Relaxed structures: Fm-3m Al(100) on Cmc21 BaZnF4(010)

6 cells of Al(100) on 2 of BaZnF4(010), with [011] along [001]; the film is strained by +2.5% and −0.1% in the plane and −1.1% along its normal. The learned potential PET-MAD placed the film on the substrate, for up to three pairs of terminations. DFT then relaxed up to 6 Å on each side of the interface, with the rest of the substrate held and the rest of the film rigid, and the same atoms of each slab alone.

The interface (Al36Ba12F48Zn12), relaxed in r2SCAN+rVV10:
108
Lattice="0 5.7647 0 -8.4256 0 0 0 0 46.08" pbc="T T F"
F -6.321 4.337 6.838
F -2.108 4.337 6.838
F -6.319 1.526 7.266
F -2.107 1.526 7.266
Ba -4.216 2.943 7.779
Ba -0.003 2.943 7.779
Zn -6.32 5.641 8.277
Zn -2.107 5.641 8.277
F -4.212 5.594 8.532
F 0.001 5.594 8.532
F -6.318 3.821 9.363
F -2.105 3.821 9.363
F -6.318 0.862 10.026
F -2.105 0.862 10.026
F -8.425 2.649 10.766
F -4.212 2.649 10.766
Zn -6.319 2.677 10.961
Zn -2.106 2.677 10.961
Ba -4.213 5.754 11.742
Ba 0 5.754 11.742
F -6.319 4.236 12.131
F -2.106 4.236 12.131
F -6.319 1.475 12.535
F -2.106 1.475 12.535
F -4.213 4.358 13.963
F 0 4.358 13.963
F -4.213 1.354 14.367
F 0 1.354 14.367
Ba -6.319 2.872 14.756
Ba -2.106 2.872 14.756
Zn -4.213 5.557 15.549
Zn 0 5.557 15.549
F -6.319 5.519 15.722
F -2.106 5.519 15.722
F -4.213 3.696 16.431
F 0 3.696 16.431
F -4.213 0.813 17.23
F 0 0.813 17.23
F -6.319 2.636 17.939
F -2.106 2.636 17.939
Zn -4.213 2.674 18.112
Zn 0 2.674 18.112
Ba -6.319 5.754 18.905
Ba -2.106 5.754 18.905
F -4.213 4.236 19.294
F 0 4.236 19.294
F -4.213 1.475 19.698
F 0 1.475 19.698
F -6.319 4.358 21.126
F -2.106 4.358 21.126
F -6.319 1.354 21.53
F -2.106 1.354 21.53
Ba -4.213 2.874 21.925
Ba 0 2.868 21.911
Zn -6.348 5.554 22.708
Zn -2.079 5.554 22.708
F -0.001 5.538 22.842
F -4.214 5.531 22.929
F -6.346 3.689 23.573
F -2.082 3.688 23.574
F -6.368 0.848 24.396
F -2.061 0.848 24.397
F -4.215 2.623 24.997
F -0.002 2.557 25.205
Zn -6.316 2.658 25.3
Zn -2.115 2.659 25.301
Ba -4.215 5.623 25.812
Ba -0.002 0.016 26.116
F -6.359 4.335 26.204
F -2.071 4.335 26.204
F -6.052 1.509 26.967
F -2.385 1.51 26.968
Al -5.669 1.567 28.952
Al -2.781 1.568 28.953
Al -5.638 4.442 29.299
Al -2.822 4.443 29.298
Al -0.013 1.532 29.43
Al -0.016 4.41 29.4
Al -4.229 0.146 31.212
Al -4.229 2.939 31.198
Al -7.005 0.101 31.282
Al -1.454 0.101 31.281
Al -6.999 2.968 31.27
Al -1.459 2.968 31.269
Al -5.62 1.534 33.272
Al -2.838 1.534 33.271
Al -0.016 1.534 33.285
Al -5.616 4.415 33.272
Al -2.841 4.415 33.271
Al -0.016 4.414 33.268
Al -7.037 0.092 35.296
Al -4.228 0.092 35.296
Al -1.42 0.092 35.296
Al -7.037 2.975 35.296
Al -4.228 2.975 35.296
Al -1.42 2.975 35.296
Al -5.636 1.534 37.29
Al -2.827 1.534 37.29
Al -0.019 1.534 37.29
Al -5.636 4.416 37.29
Al -2.827 4.416 37.29
Al -0.019 4.416 37.29
Al -7.041 0.09 39.302
Al -4.232 0.09 39.302
Al -1.423 0.09 39.302
Al -7.041 2.972 39.302
Al -4.232 2.972 39.302
Al -1.423 2.972 39.302

The strained slab of Fm-3m Al(100) alone (Al36), relaxed in r2SCAN+rVV10:
36
Lattice="0 5.7647 0 -8.4256 0 0 0 0 23.04" pbc="T T F"
Al -5.633 1.518 6.47
Al -2.825 1.518 6.469
Al -0.016 1.518 6.469
Al -5.634 4.4 6.469
Al -2.825 4.4 6.469
Al -0.017 4.4 6.469
Al -7.038 0.077 8.476
Al -4.229 0.077 8.476
Al -1.421 0.077 8.476
Al -7.037 2.959 8.476
Al -4.229 2.96 8.476
Al -1.42 2.959 8.476
Al -5.633 1.519 10.494
Al -2.825 1.519 10.494
Al -0.016 1.519 10.494
Al -5.633 4.401 10.494
Al -2.825 4.401 10.494
Al -0.016 4.401 10.494
Al -7.037 0.078 12.521
Al -4.228 0.078 12.521
Al -1.42 0.078 12.521
Al -7.037 2.96 12.521
Al -4.228 2.96 12.521
Al -1.42 2.96 12.521
Al -5.635 1.519 14.515
Al -2.827 1.519 14.515
Al -0.018 1.519 14.515
Al -5.635 4.401 14.515
Al -2.827 4.401 14.515
Al -0.018 4.401 14.515
Al -7.04 0.075 16.527
Al -4.232 0.075 16.527
Al -1.423 0.075 16.527
Al -7.04 2.958 16.527
Al -4.232 2.958 16.527
Al -1.423 2.958 16.527
